Relaxed structures from a DFT study of P on Al's site in Al2O3 (R-3c)

They can include metastable forms and reference structures, such as a clean host or a free molecule. Learned potentials proposed many of the starting structures, and made any amorphous part.

A periodic cell (Al75O114P, charge +1, net moment 1 μB), relaxed in HSE06:
190
Lattice="4.7596 10.9917 -4.3321 7.1393 -9.6178 -4.3321 -11.8989 -1.374 -4.3321" pbc="T T T"
Al -0.005 -0.002 -11.074
Al -0.006 -2.745 -10.583
Al -2.38 1.369 -10.583
Al 2.374 1.377 -10.589
O -0.912 -4.147 -9.772
O -3.103 -2.865 -9.753
O -0.728 -1.254 -9.753
O -3.31 -0.002 -9.753
O -0.713 1.285 -9.772
O 1.655 2.873 -9.75
O -0.916 4.141 -9.752
O -3.101 5.395 -9.753
O -3.111 -5.387 -9.744
O 1.65 -2.868 -9.744
O 4.025 -1.266 -9.743
O 1.461 0 -9.744
O 6.21 -0.003 -9.744
O 4.026 1.261 -9.744
O -3.102 2.864 -9.744
Al -4.764 -5.49 -8.906
Al 0.009 -5.506 -8.917
Al 2.376 -1.38 -8.906
Al 7.135 -1.376 -8.897
Al -4.753 2.749 -8.906
Al 4.762 2.746 -8.902
Al 0.004 2.762 -8.917
Al -2.381 6.876 -8.909
Al -2.381 -1.374 -8.837
Al -4.759 -8.238 -8.413
Al -2.374 -4.137 -8.446
Al 2.392 -4.134 -8.435
Al -4.777 0.003 -8.446
Al 0.01 0.014 -8.446
Al 4.754 -0.002 -8.413
Al 9.518 0 -8.405
Al -2.376 4.139 -8.435
Al 2.385 4.112 -8.423
Al -4.761 8.241 -8.421
O -1.587 -2.695 -7.655
O -3.922 -1.401 -7.655
O -1.633 -0.025 -7.655
O -3.835 -9.617 -7.584
O -1.653 -8.357 -7.58
O -6.412 -8.349 -7.585
O 0.735 -6.772 -7.584
O -4.029 -6.746 -7.577
O -6.216 -5.48 -7.579
O -1.447 -5.506 -7.585
O 3.311 -5.512 -7.594
O 0.749 -4.264 -7.589
O -4.02 -4.217 -7.566
O 5.483 -4.23 -7.583
O -6.449 -2.639 -7.589
O 3.093 -2.642 -7.579
O 7.865 -2.637 -7.584
O 0.902 -1.372 -7.566
O 5.676 -1.378 -7.585
O 10.445 -1.375 -7.585
O -6.426 -0.116 -7.585
O 3.097 -0.115 -7.577
O 7.864 -0.114 -7.585
O -4.023 1.468 -7.566
O 0.732 1.501 -7.585
O 5.486 1.488 -7.584
O 10.247 1.49 -7.585
O -6.209 2.741 -7.577
O 3.304 2.748 -7.58
O -1.442 2.782 -7.589
O 8.061 2.751 -7.584
O -4.019 4.001 -7.579
O 0.737 4.024 -7.584
O 5.491 4.008 -7.581
O -6.405 5.606 -7.585
O -1.642 5.624 -7.594
O 3.116 5.605 -7.573
O -3.838 6.865 -7.583
O 0.935 6.889 -7.601
O -6.409 8.131 -7.584
O -1.672 8.138 -7.574
O -4.036 9.729 -7.581
Al 0.009 -2.798 -6.804
Al -4.809 -2.731 -6.805
Al -2.342 1.408 -6.804
Al -7.132 -6.867 -6.745
Al -2.376 -6.868 -6.742
Al 2.383 -6.877 -6.742
Al 4.753 -2.742 -6.745
Al 9.519 -2.743 -6.742
Al -7.141 1.37 -6.742
Al 2.376 1.378 -6.742
Al 7.142 1.372 -6.742
Al -4.762 5.488 -6.745
Al 0.004 5.503 -6.742
Al 4.767 5.479 -6.721
Al -2.399 9.62 -6.721
Al -4.747 -5.483 -6.26
Al 0.003 -5.511 -6.264
Al 4.759 -5.489 -6.256
Al -7.155 -1.369 -6.264
Al 2.362 -1.368 -6.26
Al 7.143 -1.37 -6.251
Al -4.756 2.731 -6.26
Al 4.759 2.743 -6.257
Al -9.515 2.751 -6.257
Al 0.011 2.759 -6.264
Al -2.386 6.867 -6.256
Al 7.144 6.867 -6.256
Al 2.376 -9.625 -6.23
Al 2.387 6.871 -6.23
P -2.38 -1.374 -6.032
O 4.03 -9.73 -5.413
O 1.654 -8.132 -5.419
O 6.41 -8.124 -5.411
O -0.92 -6.868 -5.411
O 3.836 -6.873 -5.425
O -3.096 -5.584 -5.413
O 1.651 -5.606 -5.419
O 6.408 -5.601 -5.411
O -5.44 -3.97 -5.413
O -0.726 -3.993 -5.415
O 4.017 -4.008 -5.421
O -8.061 -2.748 -5.419
O 1.398 -2.725 -5.413
O 6.209 -2.743 -5.412
O -3.18 -2.638 -5.388
O -10.25 -1.488 -5.419
O -5.476 -1.496 -5.415
O 4.01 -1.489 -5.42
O -0.885 -1.434 -5.388
O -3.076 -0.048 -5.387
O -7.869 0.109 -5.411
O 1.624 0.112 -5.413
O 6.383 0.115 -5.44
O -10.441 1.379 -5.412
O -5.669 1.351 -5.413
O -0.939 1.369 -5.415
O 3.823 1.372 -5.418
O -7.86 2.626 -5.418
O -3.099 2.575 -5.413
O 1.647 2.638 -5.411
O 6.408 2.64 -5.412
O -5.476 4.219 -5.42
O -0.73 4.234 -5.419
O 4.033 4.231 -5.412
O -3.298 5.484 -5.421
O 1.456 5.499 -5.419
O 6.223 5.494 -5.411
O -0.727 6.76 -5.425
O 4.037 6.755 -5.411
O 1.651 8.356 -5.413
O 6.407 8.358 -5.425
O 3.836 9.619 -5.413
Al 4.759 -8.239 -4.565
Al 2.374 -4.125 -4.577
Al -9.524 -0.001 -4.57
Al 4.745 -0.002 -4.585
Al -2.375 4.12 -4.577
Al 2.38 4.126 -4.57
Al 4.763 8.242 -4.565
Al -2.338 -4.161 -4.525
Al -4.815 -0.017 -4.525
Al 0.012 0.057 -4.525
Al 2.382 -6.869 -4.089
Al 4.742 -2.752 -4.103
Al -7.152 1.374 -4.09
Al 2.385 1.385 -4.09
Al -0.003 5.498 -4.089
Al 4.763 5.493 -4.081
Al 0.02 -2.79 -4.048
Al -4.807 -2.745 -4.049
Al -2.355 1.413 -4.048
O 3.113 -5.381 -3.251
O 3.089 -2.859 -3.262
O 0.705 -1.26 -3.269
O 3.285 0.002 -3.252
O -4.022 1.241 -3.269
O 3.107 5.382 -3.252
O 0.927 -4.142 -3.242
O -1.637 -2.86 -3.239
O -4.039 -1.275 -3.239
O -6.225 -0.005 -3.241
O -1.465 0.014 -3.239
O 0.727 1.271 -3.241
O -1.637 2.875 -3.242
O 3.107 2.862 -3.247
O 0.923 4.126 -3.249
Al -2.38 -1.374 -2.378
Al 2.371 -1.373 -2.41
Al 0.01 2.764 -2.389
Al -0.006 0.007 -1.898

A periodic cell (Al75O114P), relaxed in HSE06:
190
Lattice="4.7596 10.9917 -4.3321 7.1393 -9.6178 -4.3321 -11.8989 -1.374 -4.3321" pbc="T T T"
Al 0.008 -0.003 -11.071
Al 0.005 -2.747 -10.583
Al -2.377 1.369 -10.589
Al 2.368 1.388 -10.589
O -3.106 -5.389 -9.755
O -0.916 -4.128 -9.76
O -3.101 -2.863 -9.759
O 1.664 -2.855 -9.756
O -0.719 -1.251 -9.761
O -3.299 0.004 -9.755
O -3.112 2.847 -9.751
O -0.933 4.102 -9.758
O -3.135 5.348 -9.753
O 4.032 -1.253 -9.736
O 1.464 0.008 -9.747
O 6.214 0.022 -9.703
O -0.724 1.263 -9.749
O 4.022 1.278 -9.738
O 1.647 2.871 -9.744
Al -2.369 6.824 -8.983
Al -4.76 -5.494 -8.916
Al -0.003 -5.49 -8.913
Al -2.381 -1.376 -8.916
Al 2.38 -1.369 -8.9
Al 7.14 -1.374 -8.866
Al -4.763 2.742 -8.913
Al -0.006 2.749 -8.908
Al 4.744 2.765 -8.892
Al -4.757 -8.247 -8.428
Al -2.392 -4.11 -8.412
Al 2.383 -4.126 -8.427
Al -4.763 -0.017 -8.412
Al 0.002 0.003 -8.428
Al 4.762 0.004 -8.39
Al 9.522 -0.005 -8.39
Al -2.379 4.113 -8.434
Al 2.361 4.141 -8.423
Al -4.733 8.251 -8.423
O -6.236 -5.557 -7.651
O -1.589 -2.623 -7.651
O -6.453 -0.065 -7.651
O -3.83 -9.62 -7.582
O -6.411 -8.37 -7.589
O -1.649 -8.352 -7.576
O -4.024 -6.773 -7.583
O 0.729 -6.763 -7.583
O -1.455 -5.488 -7.577
O 3.3 -5.511 -7.588
O -4.043 -4.252 -7.609
O 0.741 -4.239 -7.59
O 5.481 -4.248 -7.574
O -6.419 -2.616 -7.609
O 3.112 -2.637 -7.59
O 7.869 -2.637 -7.569
O -3.815 -1.376 -7.609
O 0.935 -1.367 -7.589
O 5.681 -1.374 -7.569
O 10.458 -1.374 -7.574
O -1.641 -0.099 -7.583
O 3.108 -0.105 -7.579
O 7.869 -0.111 -7.569
O -4.038 1.483 -7.577
O 0.728 1.493 -7.582
O 5.48 1.499 -7.574
O 10.255 1.482 -7.579
O -1.461 2.748 -7.576
O 8.06 2.745 -7.59
O -6.218 2.76 -7.59
O 3.291 2.765 -7.582
O -4.026 4.012 -7.583
O 0.716 4.023 -7.573
O 5.477 4.02 -7.588
O -6.396 5.613 -7.588
O -1.644 5.622 -7.585
O 3.07 5.64 -7.58
O -3.789 6.887 -7.58
O -6.39 8.133 -7.582
O -4.012 9.735 -7.573
O 0.847 6.941 -7.436
O -1.551 8.161 -7.435
Al -7.146 -6.884 -6.756
Al 0.016 -2.748 -6.756
Al -7.147 1.387 -6.756
Al -2.378 -6.861 -6.738
Al 2.381 -6.88 -6.745
Al 4.755 -2.753 -6.729
Al 9.526 -2.75 -6.729
Al -2.388 1.37 -6.738
Al 2.379 1.382 -6.739
Al 7.138 1.381 -6.729
Al -4.751 5.501 -6.745
Al -0.036 5.452 -6.68
Al 4.751 5.5 -6.745
Al -2.399 9.671 -6.68
Al -4.759 -2.748 -6.609
Al -4.773 -5.517 -6.302
Al 0.014 -5.5 -6.268
Al 4.758 -5.501 -6.251
Al -7.15 -1.352 -6.302
Al -2.355 -1.376 -6.302
Al 2.383 -1.369 -6.257
Al -9.525 2.748 -6.257
Al -0.006 2.73 -6.257
Al -4.763 2.761 -6.268
Al 4.757 2.752 -6.251
Al 7.13 6.86 -6.268
Al 2.374 -9.599 -6.219
Al 7.14 -1.374 -6.235
Al -2.392 6.855 -6.219
Al 2.4 6.866 -6.219
O -5.622 -4.121 -5.601
O -3.138 -2.809 -5.601
O -5.517 -1.314 -5.601
O 4.039 -9.735 -5.404
O 1.639 -8.126 -5.411
O 6.415 -8.141 -5.415
O -0.93 -6.855 -5.412
O 3.836 -6.883 -5.424
O -3.129 -5.595 -5.396
O 1.658 -5.612 -5.422
O 6.417 -5.622 -5.429
O -0.685 -4.015 -5.421
O 4.023 -4.013 -5.428
O 6.211 -2.752 -5.427
O -8.04 -2.737 -5.396
O 1.471 -2.745 -5.419
O -10.235 -1.487 -5.412
O -0.706 -1.486 -5.426
O 4.027 -1.485 -5.423
O -7.879 0.131 -5.426
O -3.109 0.088 -5.396
O 1.648 0.115 -5.417
O 6.411 0.119 -5.427
O -10.442 1.369 -5.417
O -5.699 1.414 -5.421
O -0.929 1.364 -5.412
O 3.823 1.376 -5.429
O -7.877 2.646 -5.419
O -3.117 2.622 -5.412
O 1.641 2.637 -5.415
O 6.413 2.644 -5.428
O -5.487 4.241 -5.422
O -0.738 4.218 -5.406
O 4.021 4.242 -5.424
O -3.301 5.482 -5.411
O 1.449 5.491 -5.404
O 6.21 5.492 -5.422
O -0.746 6.744 -5.371
O 4.043 6.765 -5.411
O 1.672 8.347 -5.371
O 6.428 8.355 -5.412
O 3.856 9.617 -5.406
Al -2.345 -4.09 -4.651
Al -4.804 0.014 -4.651
Al 4.765 -8.247 -4.568
Al 2.387 -4.122 -4.581
Al -9.514 0.005 -4.576
Al 0.002 -0.007 -4.576
Al 4.762 0 -4.584
Al -2.386 4.1 -4.56
Al 2.375 4.119 -4.568
Al 4.782 8.249 -4.56
Al 2.376 -6.871 -4.095
Al 0.008 -2.744 -4.102
Al 4.776 -2.743 -4.08
Al -2.386 1.348 -4.091
Al -7.147 1.378 -4.102
Al 2.376 1.374 -4.096
Al -0.005 5.495 -4.058
Al 4.761 5.5 -4.095
P -4.759 -2.748 -3.8
O 3.099 -5.392 -3.258
O 0.918 -4.12 -3.251
O -1.666 -2.861 -3.253
O -6.208 -0.013 -3.253
O 3.286 0.001 -3.251
O 0.724 1.257 -3.25
O -1.66 2.841 -3.25
O 3.097 2.867 -3.256
O 3.108 5.387 -3.258
O 3.115 -2.866 -3.245
O 0.731 -1.266 -3.244
O -1.462 -0.018 -3.241
O -4.039 1.212 -3.248
O 0.917 4.118 -3.247
O -4.055 -1.363 -3.103
Al 2.387 -1.38 -2.406
Al -0.006 2.743 -2.407
Al -2.324 -1.384 -2.347
Al 0.019 0.003 -1.924

A periodic cell (Al75O114P, charge -1, net moment 1 μB), relaxed in HSE06:
190
Lattice="4.7596 10.9917 -4.3321 7.1393 -9.6178 -4.3321 -11.8989 -1.374 -4.3321" pbc="T T T"
Al -0.009 -0.005 -11.074
Al -0.017 -2.738 -10.58
Al -2.381 1.353 -10.58
Al 2.377 1.37 -10.595
O -3.113 -5.397 -9.755
O -0.909 -4.163 -9.804
O -3.099 -2.874 -9.766
O 1.648 -2.86 -9.751
O 4.03 -1.259 -9.75
O -0.722 -1.249 -9.766
O -3.318 -0.002 -9.766
O 1.47 0.001 -9.755
O 6.215 0.002 -9.753
O -0.701 1.293 -9.804
O 4.03 1.263 -9.752
O -3.107 2.856 -9.751
O -0.926 4.125 -9.751
O 1.655 2.851 -9.749
O -3.12 5.373 -9.747
Al -4.758 -5.496 -8.905
Al 0.002 -5.493 -8.916
Al 2.379 -1.373 -8.905
Al 7.138 -1.375 -8.904
Al -4.76 2.745 -8.905
Al -0.004 2.747 -8.915
Al 4.759 2.747 -8.907
Al -2.403 6.858 -8.909
Al -2.38 -1.375 -8.727
Al -2.374 -4.128 -8.451
Al -4.767 -0.003 -8.451
Al 0.002 0.006 -8.451
Al -4.76 -8.247 -8.421
Al 2.38 -4.12 -8.424
Al 4.762 0 -8.421
Al 9.519 -0.001 -8.435
Al -2.382 4.12 -8.424
Al 2.375 4.095 -8.427
Al -4.764 8.247 -8.422
O -1.565 -2.724 -7.709
O -3.955 -1.406 -7.711
O -1.619 0.004 -7.71
O -3.831 -9.624 -7.594
O -6.414 -8.356 -7.594
O -1.656 -8.357 -7.583
O -4.034 -6.767 -7.581
O 0.726 -6.757 -7.582
O -6.222 -5.505 -7.588
O -1.458 -5.512 -7.59
O 3.305 -5.487 -7.574
O -4.037 -4.254 -7.592
O 0.739 -4.246 -7.585
O 5.493 -4.23 -7.584
O -6.425 -2.64 -7.585
O 3.118 -2.637 -7.588
O 7.87 -2.638 -7.592
O 0.942 -1.371 -7.591
O 5.684 -1.378 -7.594
O 10.444 -1.374 -7.601
O -6.423 -0.105 -7.59
O 3.117 -0.112 -7.581
O 7.868 -0.115 -7.601
O -4.045 1.501 -7.593
O 0.741 1.492 -7.59
O 5.489 1.492 -7.594
O 10.246 1.486 -7.601
O 3.305 2.742 -7.583
O 8.06 2.746 -7.592
O -6.223 2.755 -7.581
O -1.453 2.76 -7.585
O -4.036 4.019 -7.588
O 0.729 4.006 -7.582
O 5.486 4.011 -7.582
O -6.409 5.61 -7.594
O -1.66 5.605 -7.574
O 3.107 5.586 -7.579
O 0.917 6.847 -7.55
O -3.843 6.871 -7.584
O -6.41 8.134 -7.592
O -1.665 8.13 -7.576
O -4.028 9.73 -7.583
Al -4.736 -2.726 -6.792
Al -0.031 -2.742 -6.792
Al -2.373 1.34 -6.79
Al -7.137 -6.881 -6.74
Al -2.385 -6.871 -6.742
Al 2.373 -6.858 -6.73
Al 4.767 -2.742 -6.74
Al 9.52 -2.739 -6.742
Al -7.137 1.378 -6.742
Al 2.382 1.368 -6.742
Al 7.147 1.367 -6.742
Al -4.769 5.499 -6.74
Al -0.007 5.483 -6.731
Al 4.76 5.489 -6.733
Al -2.384 9.62 -6.734
Al -4.77 -5.485 -6.258
Al -0.005 -5.489 -6.268
Al 4.764 -5.496 -6.259
Al -7.129 -1.375 -6.267
Al 2.375 -1.39 -6.258
Al -0.005 2.739 -6.268
Al 4.763 2.746 -6.262
Al -9.52 2.751 -6.263
Al -4.744 2.751 -6.258
Al -2.382 6.873 -6.259
Al 7.138 6.865 -6.259
Al 2.382 -9.61 -6.248
Al 7.158 -1.366 -6.248
Al 2.372 6.867 -6.247
P -2.377 -1.379 -5.623
O 6.369 0.119 -5.472
O 4.035 -9.73 -5.428
O 1.646 -8.131 -5.409
O 6.414 -8.133 -5.421
O -0.921 -6.871 -5.417
O 3.838 -6.866 -5.414
O -3.114 -5.64 -5.411
O 1.649 -5.615 -5.414
O 6.415 -5.609 -5.418
O -5.543 -4.032 -5.417
O -0.734 -4.007 -5.416
O 4.046 -4.016 -5.414
O -3.408 -2.943 -5.389
O 1.503 -2.786 -5.417
O -8.066 -2.744 -5.414
O 6.219 -2.746 -5.419
O -10.244 -1.484 -5.41
O -5.479 -1.485 -5.417
O -0.512 -1.489 -5.388
O 4.029 -1.492 -5.419
O -7.869 0.109 -5.417
O 1.678 0.121 -5.411
O -3.222 0.312 -5.388
O -10.439 1.373 -5.42
O -5.706 1.394 -5.411
O -0.924 1.366 -5.416
O 3.841 1.38 -5.417
O -7.877 2.635 -5.417
O 1.65 2.636 -5.417
O 6.402 2.645 -5.423
O -3.099 2.699 -5.417
O -5.483 4.235 -5.419
O -0.722 4.234 -5.414
O 4.029 4.231 -5.419
O -3.305 5.512 -5.414
O 1.459 5.49 -5.409
O 6.214 5.492 -5.418
O -0.732 6.756 -5.415
O 4.029 6.754 -5.421
O 1.649 8.358 -5.428
O 6.414 8.352 -5.415
O 3.836 9.613 -5.428
Al 4.76 -8.244 -4.571
Al 2.401 -4.138 -4.577
Al -9.519 0 -4.575
Al 4.762 -0.004 -4.583
Al -2.377 4.149 -4.577
Al 2.38 4.12 -4.575
Al 4.76 8.242 -4.571
Al -2.368 -4.192 -4.544
Al -4.821 0.024 -4.547
Al 0.051 0.042 -4.545
Al 2.378 -6.877 -4.09
Al -4.793 -2.791 -4.09
Al 0.054 -2.759 -4.089
Al 4.762 -2.751 -4.092
Al -7.158 1.39 -4.095
Al -2.401 1.426 -4.091
Al 2.403 1.381 -4.095
Al 0.006 5.497 -4.09
Al 4.758 5.497 -4.089
O 3.11 -5.391 -3.252
O -1.636 -2.878 -3.259
O -4.052 -1.268 -3.259
O -1.45 0.021 -3.259
O 3.111 2.863 -3.251
O 0.922 4.118 -3.251
O 3.101 5.38 -3.262
O 0.931 -4.135 -3.243
O 3.115 -2.867 -3.242
O 0.75 -1.258 -3.219
O -6.233 0.01 -3.248
O 3.305 0 -3.25
O -4.047 1.278 -3.217
O 0.746 1.27 -3.247
O -1.645 2.873 -3.244
Al -2.38 -1.375 -2.441
Al 2.394 -1.375 -2.399
Al 0.005 2.75 -2.401
Al 0.005 -0.006 -1.915

A periodic cell (Al75O114P, charge -2), relaxed in HSE06:
190
Lattice="4.7596 10.9917 -4.3321 7.1393 -9.6178 -4.3321 -11.8989 -1.374 -4.3321" pbc="T T T"
Al 0.006 -0.012 -11.069
Al 0.001 -2.774 -10.593
Al -2.38 1.367 -10.59
Al 2.366 1.394 -10.59
O -3.152 -5.373 -9.821
O -0.939 -4.119 -9.778
O -3.114 -2.847 -9.756
O 1.684 -2.823 -9.821
O -0.723 -1.267 -9.751
O 4.034 -1.271 -9.751
O -3.299 -0.008 -9.751
O 1.454 0.004 -9.75
O 6.22 0 -9.757
O -0.744 1.245 -9.745
O 4.024 1.222 -9.746
O 1.574 2.826 -9.741
O -3.096 2.854 -9.746
O -0.925 4.129 -9.746
O -3.098 5.392 -9.739
Al -4.747 -5.499 -8.919
Al -2.377 -1.377 -8.905
Al 2.372 -1.378 -8.919
Al 7.139 -1.373 -8.911
Al -0.039 2.729 -8.908
Al 4.775 2.66 -8.873
Al -4.762 2.754 -8.913
Al -2.377 6.875 -8.911
Al 0.002 -5.494 -8.708
Al -2.383 -4.119 -8.466
Al 2.384 -4.116 -8.466
Al -4.746 -8.238 -8.419
Al -4.758 0.006 -8.423
Al -0.001 -0.01 -8.419
Al 4.752 -0.035 -8.428
Al 9.519 -0.007 -8.422
Al -2.384 4.131 -8.422
Al 2.317 4.052 -8.431
Al -4.76 8.244 -8.423
O 0.815 -6.851 -7.742
O -1.58 -5.52 -7.742
O 0.77 -4.11 -7.742
O -3.84 -9.625 -7.586
O -6.393 -8.362 -7.569
O -1.656 -8.372 -7.591
O -4.031 -6.757 -7.585
O -6.205 -5.495 -7.584
O 3.323 -5.49 -7.591
O -4.04 -4.221 -7.597
O 5.5 -4.233 -7.582
O -6.399 -2.625 -7.587
O -1.662 -2.619 -7.591
O 3.125 -2.63 -7.597
O 7.871 -2.625 -7.598
O -3.839 -1.363 -7.582
O 0.924 -1.37 -7.585
O 5.687 -1.384 -7.587
O 10.437 -1.364 -7.588
O -6.417 -0.113 -7.598
O -1.654 -0.101 -7.586
O 3.104 -0.118 -7.584
O 7.866 -0.109 -7.584
O 5.485 1.437 -7.582
O -4.023 1.49 -7.596
O 0.716 1.478 -7.569
O 10.257 1.478 -7.585
O -1.467 2.749 -7.585
O 8.086 2.725 -7.575
O -6.212 2.754 -7.622
O 5.567 3.899 -7.562
O -4.019 4.014 -7.588
O 0.698 4.005 -7.575
O -6.414 5.611 -7.622
O -1.646 5.613 -7.584
O 2.974 5.601 -7.562
O -3.828 6.867 -7.598
O 0.882 6.902 -7.582
O -6.414 8.139 -7.596
O -1.661 8.138 -7.587
O -4.035 9.724 -7.582
O 3.295 2.72 -7.541
Al 4.761 5.498 -7.249
Al -2.314 -6.82 -6.788
Al 2.308 -6.836 -6.788
Al 0.011 -2.825 -6.788
Al 9.541 -2.762 -6.759
Al -7.134 1.402 -6.759
Al -4.782 5.489 -6.759
Al -7.121 -6.867 -6.726
Al 4.764 -2.754 -6.743
Al -4.752 -2.74 -6.743
Al -2.392 1.38 -6.737
Al 2.374 1.362 -6.726
Al 7.133 1.366 -6.734
Al -0.003 5.51 -6.734
Al -2.386 9.622 -6.743
Al 2.378 -9.601 -6.275
Al -4.743 -5.497 -6.275
Al 4.754 -5.516 -6.258
Al -7.138 -1.361 -6.266
Al -2.355 -1.367 -6.258
Al 2.371 -1.383 -6.275
Al 7.151 -1.377 -6.266
Al -9.492 2.763 -6.261
Al -4.782 2.766 -6.261
Al -0.005 2.757 -6.258
Al -2.387 6.866 -6.266
Al 4.751 2.765 -6.225
Al 2.4 6.874 -6.225
Al 7.134 6.855 -6.225
O -5.665 1.332 -5.489
O 4.031 -9.734 -5.414
O 1.648 -8.128 -5.424
O 6.438 -8.135 -5.412
O -1.06 -7.099 -5.358
O 3.91 -6.918 -5.409
O -3.102 -5.602 -5.424
O 1.923 -5.611 -5.358
O 6.413 -5.611 -5.418
P 0.002 -5.494 -5.416
O -5.489 -4.008 -5.425
O 4.074 -3.995 -5.414
O -0.858 -3.771 -5.358
O 1.46 -2.751 -5.424
O -8.051 -2.739 -5.42
O -3.332 -2.717 -5.414
O 6.228 -2.739 -5.419
O -10.238 -1.477 -5.419
O -5.497 -1.479 -5.419
O 4.034 -1.482 -5.425
O -0.718 -1.397 -5.409
O -7.871 0.102 -5.424
O -3.102 0.117 -5.418
O 1.66 0.115 -5.414
O 6.414 0.103 -5.42
O -10.435 1.383 -5.419
O -0.929 1.4 -5.412
O 3.84 1.366 -5.407
O -7.857 2.622 -5.446
O -3.114 2.639 -5.419
O 1.641 2.633 -5.414
O 6.418 2.616 -5.414
O -0.736 4.24 -5.419
O 4.008 4.216 -5.431
O -5.476 4.252 -5.446
O -3.288 5.5 -5.424
O 1.437 5.504 -5.413
O 6.249 5.486 -5.431
O -0.737 6.765 -5.42
O 4.028 6.792 -5.431
O 1.644 8.363 -5.407
O 6.429 8.374 -5.413
O 3.841 9.633 -5.414
Al 4.8 -8.267 -4.575
Al -9.513 0.006 -4.573
Al -4.758 0.014 -4.587
Al 0.004 0.048 -4.576
Al 4.764 0 -4.579
Al -2.383 4.126 -4.573
Al 2.388 4.126 -4.581
Al 4.76 8.24 -4.581
Al -2.463 -4.086 -4.541
Al 2.453 -4.063 -4.541
Al 4.762 5.498 -4.237
Al 2.476 -6.887 -4.099
Al -4.785 -2.719 -4.096
Al -0.028 -2.654 -4.099
Al 4.799 -2.736 -4.096
Al -7.135 1.372 -4.134
Al -2.387 1.384 -4.087
Al 2.391 1.379 -4.09
Al 0.005 5.496 -4.091
O -4.033 -1.25 -3.252
O -6.219 -0.013 -3.265
O 3.305 -0.002 -3.252
O -4.027 1.263 -3.252
O 0.735 1.276 -3.253
O -1.639 2.862 -3.254
O 3.107 2.853 -3.256
O 0.923 4.118 -3.264
O 3.112 5.382 -3.29
O 3.142 -5.375 -3.209
O 0.984 -3.997 -3.23
O -1.671 -2.834 -3.209
O 3.157 -2.836 -3.25
O 0.741 -1.228 -3.243
O -1.456 0.02 -3.237
Al -2.387 -1.358 -2.394
Al 2.395 -1.373 -2.402
Al 0.012 2.761 -2.405
Al 0.011 0.005 -1.926
